Relaxed crystal structures

TaVO5 (C2/c), relaxed in r2SCAN+rVV10:
{"group": "C2/c", "cell": {"a": 7.844, "b": 7.515, "c": 7.497, "beta": 119.53}, "sites": [["Ta", "4b", 0, 0.5, 0], ["V", "4e", 0, 0.106, 0.25], ["O", "8f", 0.2083, -0.0181, 0.3454], ["O", "8f", -0.016, 0.2439, 0.0614], ["O", "4e", 0, 0.5609, 0.25]]}

TaV2SbO10 (P21/c), relaxed in r2SCAN+rVV10:
{"group": "P2_1/n", "cell": {"a": 7.799, "b": 7.512, "c": 7.428, "beta": 119.4}, "sites": [["Ta", "2c", 0, 0.5, 0], ["Sb", "2b", 0.5, 0, 0], ["V", "4e", -0.0017, 0.1063, 0.2505], ["O", "4e", 0.2066, -0.0183, 0.3441], ["O", "4e", 0.7913, -0.0224, 0.1548], ["O", "4e", -0.0177, 0.244, 0.0611], ["O", "4e", 1.0173, 0.2425, 0.4434], ["O", "4e", 0.0002, 0.5634, 0.2499]]}

TaVO5 (P21/c), relaxed in r2SCAN+rVV10:
{"group": "P2_1/c", "cell": {"a": 13.72, "b": 5.456, "c": 13.71, "beta": 120.15}, "sites": [["Ta", "4e", 0.559, 0.2541, 0.8574], ["Ta", "4e", 0.058, 0.2548, 0.2005], ["V", "4e", 0.6551, 0.7661, 0.062], ["V", "4e", 0.1544, 0.7661, 0.0928], ["O", "4e", 0.7038, 0.2475, 0.8618], ["O", "4e", 0.4231, 0.2648, 0.8733], ["O", "4e", 0.617, 0.5478, 0.9619], ["O", "4e", 0.6323, 0.0465, 0.0023], ["O", "4e", 0.4908, 0.4594, 0.729], ["O", "4e", 0.2043, 0.2315, 0.3393], ["O", "4e", 0.9208, 0.2838, 0.0495], ["O", "4e", 0.1213, 0.5477, 0.1588], ["O", "4e", 0.123, 0.0463, 0.122], ["O", "4e", -0.0041, 0.4633, 0.2658]]}

NbVO5 (P21/c), relaxed in r2SCAN+rVV10:
{"group": "P2_1/c", "cell": {"a": 13.709, "b": 5.45, "c": 13.682, "beta": 120}, "sites": [["Nb", "4e", 0.5594, 0.2608, 0.8564], ["Nb", "4e", 0.0578, 0.2629, 0.2013], ["V", "4e", 0.655, 0.7683, 0.0621], ["V", "4e", 0.1537, 0.7714, 0.092], ["O", "4e", 0.7037, 0.2429, 0.8609], ["O", "4e", 0.4238, 0.2674, 0.8737], ["O", "4e", 0.6181, 0.551, 0.9606], ["O", "4e", 0.6325, 0.0481, 0.0038], ["O", "4e", 0.4909, 0.456, 0.7271], ["O", "4e", 0.2042, 0.234, 0.3382], ["O", "4e", 0.9195, 0.2834, 0.0501], ["O", "4e", 0.1192, 0.5546, 0.1586], ["O", "4e", 0.122, 0.0517, 0.1191], ["O", "4e", 0.9942, 0.4608, 0.2666]]}

Ta2VO6(AsO4) (P21/c), relaxed in r2SCAN+rVV10:
{"group": "P2_1/c", "cell": {"a": 13.32, "b": 5.395, "c": 13.432, "beta": 118.66}, "sites": [["Ta", "4e", 0.5662, 0.2532, 0.8583], ["Ta", "4e", 0.0523, 0.2685, 0.1926], ["V", "4e", 0.6604, 0.7593, 0.0624], ["As", "4e", 0.1485, 0.787, 0.0864], ["O", "4e", 0.7076, 0.2228, 0.8464], ["O", "4e", 0.4379, 0.2868, 0.891], ["O", "4e", 0.6404, 0.5448, 0.9627], ["O", "4e", 0.6432, 0.0429, 0.004], ["O", "4e", 0.4961, 0.4586, 0.7287], ["O", "4e", 0.2045, 0.2345, 0.3245], ["O", "4e", 0.9008, 0.2886, 0.0503], ["O", "4e", 0.1037, 0.5769, 0.1475], ["O", "4e", 0.1105, 0.0766, 0.0982], ["O", "4e", -0.0062, 0.4637, 0.2694]]}

TaNbV2O10 (P21/c), relaxed in r2SCAN+rVV10:
{"group": "P2_1/c", "cell": {"a": 13.714, "b": 5.454, "c": 13.695, "beta": 120.08}, "sites": [["Ta", "4e", 0.5595, 0.2536, 0.8574], ["Nb", "4e", 0.0575, 0.2622, 0.201], ["V", "4e", 0.6551, 0.7653, 0.0621], ["V", "4e", 0.154, 0.7701, 0.0925], ["O", "4e", 0.7038, 0.2444, 0.8613], ["O", "4e", 0.4236, 0.2673, 0.8738], ["O", "4e", 0.6182, 0.547, 0.9621], ["O", "4e", 0.6321, 0.0458, 0.0023], ["O", "4e", 0.4916, 0.4586, 0.7289], ["O", "4e", 0.2042, 0.2322, 0.3386], ["O", "4e", 0.9199, 0.283, 0.0499], ["O", "4e", 0.1198, 0.5527, 0.159], ["O", "4e", 0.1226, 0.0498, 0.1201], ["O", "4e", 0.9947, 0.4606, 0.2667]]}
